Relaxed surfaces of Y2Ag2SnIn (P3m1)

Miller indices refer to the conventional cell with roughly a = 4.7 Å, c = 7.4 Å. A slab's termination, or an adsorbate's site, needn't be the most stable one. Unless it was free, the lattice is the bulk crystal's, which may come from another functional.

A (10-12) slab (10 Ag, 5 In, 5 Sn and 10 Y atoms), relaxed in r2SCAN+rVV10 with the first 8 atoms held:
30
Lattice="4.6819 0 0 0 11.008 0 0 0 27.6159" pbc="T T F"
In 2.341 7.419 11.74
Ag 2.341 5.029 13.134
Sn 0 10.95 13.588
Y 2.341 2.044 13.879
Y 0 7.531 13.861
Ag 2.341 9.474 13.978
In 0 4.432 14.482
Ag 0 2.042 15.876
Sn 0 6.029 8.044
Ag 2.341 0.679 8.296
Y 2.341 8.077 8.367
Y 0 2.722 8.458
Ag 2.341 4.862 8.868
In 0 10.453 8.881
Ag 0 8.065 10.363
Sn 2.341 2.854 10.768
Ag 0 1.432 11.237
Y 0 5.066 11.181
Y 2.341 10.465 11.17
Sn 2.341 7.965 16.386
Y 2.341 4.539 16.535
Y 0 10.083 16.566
Ag 0 6.483 16.803
In 2.341 1.384 17.197
Ag 2.341 10.07 18.707
Y 0 1.445 19.192
Ag 2.341 3.435 19.242
Sn 0 4.878 19.193
Y 2.341 6.896 19.374
In 0 9.011 19.682

A (10-12) slab (20 Ag, 10 In, 10 Sn and 20 Y atoms), relaxed in r2SCAN+rVV10 with the first 22 atoms held:
60
Lattice="9.3638 0 0 0 11.008 0 0 0 29.0097" pbc="T T F"
Ag 2.341 5.029 13.134
Ag 7.023 5.029 13.134
Sn 0 10.95 13.588
Sn 4.682 10.95 13.588
Y 2.341 2.044 13.879
Y 7.023 2.044 13.879
Y 0 7.531 13.861
Y 4.682 7.531 13.861
Ag 2.341 9.474 13.978
Ag 7.023 9.474 13.978
In 0 4.432 14.482
In 4.682 4.432 14.482
Ag 0 2.042 15.876
Ag 4.682 2.042 15.876
Sn 2.341 7.963 16.33
Sn 7.023 7.963 16.33
Y 2.341 4.544 16.603
Y 7.023 4.544 16.603
Y 0 10.065 16.621
Y 4.682 10.065 16.621
Ag 0 6.487 16.72
Ag 4.682 6.487 16.72
Sn 0.004 5.96 8.028
Sn 4.677 5.959 8.029
Ag 2.341 0.372 8.082
Y 2.342 8.015 8.355
Y 7.022 7.966 8.385
Y 0.054 2.663 8.532
Y 4.629 2.664 8.531
Ag 7.023 4.769 8.83
In 4.83 10.501 8.839
In 9.216 10.501 8.84
Ag 2.341 4.821 8.885
Ag 0.006 8.097 10.34
Ag 4.675 8.098 10.344
Sn 2.341 2.871 10.839
Sn 7.022 2.882 10.829
Y 2.341 10.472 11.119
Y 7.023 10.477 11.135
Ag 4.693 1.398 11.212
Ag 9.353 1.399 11.213
Y 4.691 5.077 11.176
Y 9.354 5.075 11.176
In 2.339 7.412 11.703
In 7.024 7.415 11.715
In 2.346 1.396 17.195
In 7.018 1.395 17.194
Ag 2.347 10.136 18.767
Ag 7.018 10.135 18.765
Sn 0 4.841 19.12
Y 0 1.499 19.19
Y 4.682 1.471 19.198
Sn 4.682 4.949 19.182
Ag 2.373 3.453 19.288
Ag 6.991 3.453 19.288
Y 2.369 7.001 19.307
Y 6.996 7.001 19.307
In 4.682 9.091 19.759
In 0.001 9.274 19.904
Ag 0.001 6.818 21.108

A (01-12) slab (10 Ag, 5 In, 5 Sn and 10 Y atoms), relaxed in r2SCAN+rVV10 with the first 8 atoms held:
30
Lattice="4.6819 0 0 0 11.008 0 0 0 27.7056" pbc="T T F"
Ag 2.341 8.422 11.83
Sn 2.341 10.894 13.134
Ag 0 4.974 13.588
Y 2.341 2.984 13.757
Y 0 8.471 13.775
In 2.341 6.368 14.068
Ag 0 0.401 14.572
Sn 0 2.873 15.876
Sn 2.341 4.463 7.985
Y 0 2.375 8.313
Y 2.341 7.758 8.343
Ag 0 9.836 8.325
In 2.341 0.126 8.548
Ag 0 5.451 9.043
Sn 0 7.879 10.409
Ag 2.341 2.073 10.603
Y 0 0.05 11.069
Y 2.341 5.487 11.135
In 0 3.356 11.326
Ag 2.341 7.985 16.325
Y 0 5.964 16.408
Y 2.341 0.455 16.492
In 0 9.32 16.943
Ag 2.341 3.487 17.238
Ag 0 0.338 18.848
Sn 2.341 5.872 18.763
Y 0 3.677 19.235
Ag 0 7.264 19.163
Y 2.341 9.216 19.221
In 2.341 1.554 19.576

A (0001) slab (4 Ag, 2 In, 2 Sn and 4 Y atoms), relaxed in r2SCAN+rVV10 with the first 5 atoms held:
12
Lattice="4.6819 0 0 -2.3409 4.0546 0 0 0 28.7183" pbc="T T F"
Sn 0 2.703 11.988
Y 0 0 13.624
Ag 0 2.703 15.094
In 2.341 1.352 15.683
Y 0 0 17.321
In 2.341 1.352 8.173
Ag 0 2.703 8.273
Y 0 0 9.933
Ag 2.341 1.352 11.453
Ag 2.341 1.352 18.736
Sn 0 2.703 19.561
Y 0 0 20.931

A (10-13) slab (10 Ag, 5 In, 5 Sn and 10 Y atoms), relaxed in r2SCAN+rVV10 with the first 12 atoms held:
30
Lattice="4.6819 0 0 2.3409 14.261 0 0 0 25.5069" pbc="T T F"
In 4.682 2.653 11.507
Y 4.682 5.813 11.494
Sn 4.682 9.221 11.883
Ag 2.341 7.697 11.982
Ag 4.682 0.04 12.416
Y 2.341 11.228 12.573
Y 2.341 2.355 13.61
In 4.682 13.455 13.624
Sn 2.341 5.762 13.999
Ag 4.682 4.238 14.098
Ag 4.682 10.842 14.532
Y 4.682 7.769 14.689
Sn 2.341 2.244 7.761
Y 4.682 4.152 8.305
Ag 4.682 0.96 8.431
Ag 4.682 7.488 8.822
In 2.341 6.199 9.307
Y 2.341 9.408 9.503
Sn 2.341 12.704 9.665
Ag 4.682 11.427 10.232
Y 2.341 0.413 10.431
Ag 2.341 3.619 10.385
Y 2.341 13.19 15.634
In 2.341 10.065 15.785
Ag 2.341 0.827 16.074
Sn 4.682 2.274 16.203
Y 2.341 4.227 16.782
Ag 2.341 7.44 16.773
In 4.682 6.167 17.542
Y 4.682 9.444 17.589
